Relaxed structures from a DFT study of interstitial H in a stack of amorphous Al2O3 between Mo(110) electrodes with 6.2 more O per nm²

They can include metastable forms and reference structures, such as a clean host or a free molecule. Learned potentials proposed many of the starting structures, and made any amorphous part.

A periodic cell (Al66Mo80O113), relaxed in HSE06:
259
Lattice="10.3305 0 0 -0.961 10.8722 0 -0.2995 -0.2662 28.168" pbc="T T T"
Mo 1.592 2.462 0.046
Mo 6.486 3.814 0.012
Mo 0.951 7.803 0.037
Mo 6.886 1.155 0.144
Mo 4.233 1.686 0.123
Mo 9.379 2.97 0.057
Mo 1.016 5.287 0.137
Mo 8.796 5.851 0.071
Mo 3.429 9.935 0.104
Mo 0.801 10.628 0.132
Mo 3.582 7.246 0.21
Mo 2.925 0.726 2.218
Mo 7.916 2.033 2.225
Mo 5.298 2.749 2.249
Mo 2.666 3.441 2.181
Mo 7.669 4.821 2.205
Mo 5.044 5.439 2.239
Mo 2.406 6.148 2.227
Mo 7.429 7.539 2.196
Mo 4.809 8.179 2.212
Mo -0.464 9.59 2.151
Mo 7.243 10.186 2.158
Mo 0.271 1.41 2.267
Mo -0.027 4.093 2.264
Mo -0.243 6.903 2.255
Mo 2.125 8.887 2.282
Mo 4.593 10.835 2.262
Mo 9.377 0.392 4.412
Mo 1.464 2.425 4.441
Mo 3.87 4.458 4.426
Mo 6.26 6.508 4.414
Mo 3.613 7.188 4.447
Mo 0.963 7.881 4.413
Mo 8.634 8.568 4.444
Mo 6.783 1.068 4.463
Mo 4.116 1.723 4.47
Mo 9.144 3.138 4.452
Mo 6.513 3.755 4.453
Mo 1.205 5.18 4.457
Mo 8.887 5.832 4.47
Mo 6.016 9.23 4.463
Mo 3.401 9.889 4.455
Mo 0.719 10.573 4.46
Mo 2.651 3.422 6.617
Mo 5.029 5.432 6.609
Mo 2.381 6.141 6.634
Mo 7.439 7.569 6.601
Mo -0.501 9.598 6.626
Mo 2.941 0.714 6.666
Mo 0.249 1.43 6.653
Mo 7.941 2.032 6.691
Mo 5.344 2.701 6.678
Mo -0.02 4.122 6.686
Mo 7.668 4.824 6.667
Mo -0.288 6.876 6.71
Mo 4.819 8.14 6.686
Mo 2.157 8.846 6.707
Mo 7.19 10.25 6.713
Mo 4.619 10.806 6.769
Mo 8.734 5.97 8.721
Mo 4.126 1.642 8.808
Mo 3.851 4.292 8.819
Mo 1.297 5.147 8.813
Mo 6.068 6.238 8.761
Mo 0.934 8.011 8.789
Mo 9.636 0.551 8.857
Mo 1.539 2.415 8.862
Mo 9.158 3.35 8.874
Mo 6.589 3.577 8.911
Mo 5.994 8.79 8.915
Mo 8.634 8.852 8.887
Mo 3.481 9.717 8.908
Mo 0.865 10.603 8.873
Mo 3.521 7.117 9.031
Mo 6.841 1.13 9.119
O 7.431 7.362 9.996
O 7.211 10.227 10.035
O 5.019 0.366 10.143
O -0.366 5 10.059
O -0.091 2.21 10.212
O 2.263 3.89 10.19
O 4.567 5.684 10.184
O 1.646 6.674 10.177
O 2.616 1.356 10.277
O 4.39 8.478 10.422
O 6.413 4.058 10.935
Al 0.091 6.439 11.303
O 7.314 1.327 11.415
Al -0.086 9.876 11.407
Al 2.761 2.934 11.622
Al 4.042 0.251 11.663
Al 5.204 5.073 11.794
Al 7.467 7.19 11.797
Al 7.245 10.675 11.884
O 9.992 0.296 12.008
Al -0.1 2.079 11.999
Al 7.25 2.957 12.04
O 0.252 8.156 11.956
O 8.795 6.113 12.082
O 1.595 10.219 12.092
O 4.119 1.944 12.197
O 5.789 6.72 12.254
O 7.664 8.849 12.296
O 8.951 3.255 12.478
O 3.613 4.468 12.523
Al 4.577 8.172 12.465
O 4.143 10.006 12.562
O 0.794 5.488 12.651
O 2.993 7.285 12.701
O 1.424 2.613 12.777
Al 1.728 8.589 12.842
O 6.07 3.787 13.313
Al 9.512 4.799 13.33
Al 2.434 5.647 13.279
Al 4.69 2.633 13.707
O 6.742 10.612 13.697
Al 7.895 9.293 14.052
Al 4.96 10.462 14.136
O 5.08 8.545 14.202
O 5.67 1.369 14.36
O 8.172 5.328 14.419
O -0.799 9.604 14.406
O 1.736 8.616 14.556
Al 1.709 3.13 14.708
O 0.035 3.891 14.685
O 3.37 2.441 14.863
Al 6.778 4.304 14.924
O 2.189 5.028 14.945
O 7.441 7.921 15.071
O 7.982 3.036 15.453
O -0.143 6.932 15.459
Al 0.162 8.736 15.53
Al 8.447 6.576 15.59
O 3.758 10.459 15.571
O 5.916 5.82 15.669
Al 5.671 7.685 15.666
Al 2.884 9.003 15.843
Al 4.718 1.435 15.987
O 5.564 3.366 16.122
Al 0.864 5.601 16.128
O 0.989 2.293 16.24
Al 9.624 3.131 16.216
O 3.941 7.699 16.374
O 1.438 9.281 16.829
Al 7.125 2.618 16.937
O 6.19 1.107 17.131
O -0.394 4.691 17.098
O 6.385 9.101 17.055
O 9.29 9.072 17.108
Al 5.608 4.938 17.244
O 8.126 6.62 17.319
O 3.51 1.35 17.482
O 1.774 6.387 17.467
O 8.789 2.122 17.602
Al 1.777 1.698 17.68
Al 7.831 8.32 17.697
O 7.145 4.212 17.832
Al 3.621 6.699 17.8
O 3.901 4.816 17.943
Al 5.749 10.487 17.939
O 5.466 6.619 18.136
Al 0.3 9.556 18.078
Al 8.713 5.226 18.468
O 4.246 9.907 18.646
O 1.196 0.323 18.665
Al 4.217 0.488 18.859
O 1.722 2.974 18.952
Al 1.178 6.819 19.094
O 7.6 0.327 19.337
Al 8.513 1.943 19.334
Al 3.001 4.162 19.268
O 3.007 7.576 19.311
O -0.483 6.363 19.465
O 7.614 8.178 19.504
O 0.389 8.548 19.515
Al 6.313 6.844 19.642
O 9.303 3.792 19.712
O 7.513 5.647 19.92
O 2.221 10.355 19.92
O 5.152 1.366 19.987
O 2.088 5.481 20.065
Al 0.476 3.05 20.204
Al 3.429 9.105 20.186
O 7.209 2.735 20.318
O -0.34 1.445 20.369
Al 9.206 7.839 20.384
Al 1.541 -0.154 20.497
O 3.837 3.508 20.681
Al 6.507 0.403 20.818
O 4.978 6.638 20.792
Al 5.501 2.812 21.038
Al 7.791 4.296 20.951
Al 3.201 6.553 20.994
O 4.774 9.664 21.215
O -0.823 9.83 21.325
O 2.647 8.093 21.726
O 1.129 3.533 21.816
Al 9.51 0.496 21.868
O 2.035 0.797 21.858
O 6.152 4.389 21.877
O 6.936 10.577 21.975
O 6.041 1.545 22.233
Al 2.92 3.787 22.218
O 9.077 7.528 22.199
O 8.903 4.713 22.32
O 3.469 5.476 22.439
O 8.915 2.123 22.51
Al 5.34 5.899 22.462
Al 5.881 9.219 22.519
Al -0.332 3.456 22.846
O 6.232 7.505 22.768
Al -0.979 9.164 23.137
Al 3.001 0.887 23.266
Al 7.36 1.971 23.266
O 3.648 2.596 23.299
Al 8.927 6.145 23.321
Al 2.215 8.535 23.373
O -0.116 0.136 23.511
O 2.84 10.171 23.722
O 0.513 8.567 23.902
O 5.391 9.287 24.243
O 0.022 5.804 24.348
O 0.157 3.036 24.445
O 7.016 3.326 24.353
O 5.138 5.832 24.356
O 7.944 9.004 24.355
O 7.608 6.15 24.481
O 2.505 7.301 24.64
Al 6.638 7.723 24.602
O 7.374 0.889 24.655
Al 0.465 1.261 24.779
O 2.194 1.301 24.812
O 2.559 4.336 24.952
Al 4.129 10.294 24.998
Al 6.454 4.83 25.127
Al 3.49 5.868 25.068
Al 3.501 2.671 25.222
O 4.824 1.166 25.336
Al 0.682 7.287 25.257
Al 7.496 10.513 25.267
Al 0.811 4.47 25.403
Al 6.287 2.156 25.543
O 5.118 3.582 25.933
O 9.878 0.431 26.026
O 1.172 6.006 26.526
O 6.585 7.768 26.496
O -0.392 8.103 26.512
O 4.122 9.495 26.553
O 4.062 5.934 26.786
O 0.31 3.503 26.897
O 7.034 5.03 26.872
O 7.315 2.333 26.979
O 2.92 2.651 27.009
O 6.744 10.437 26.952
Mo 8.371 7.95 27.93
Mo 5.86 6.414 28.002
Mo 5.658 8.958 28.009
Mo 9.344 0.308 28.09
Mo 3.82 4.281 28.123
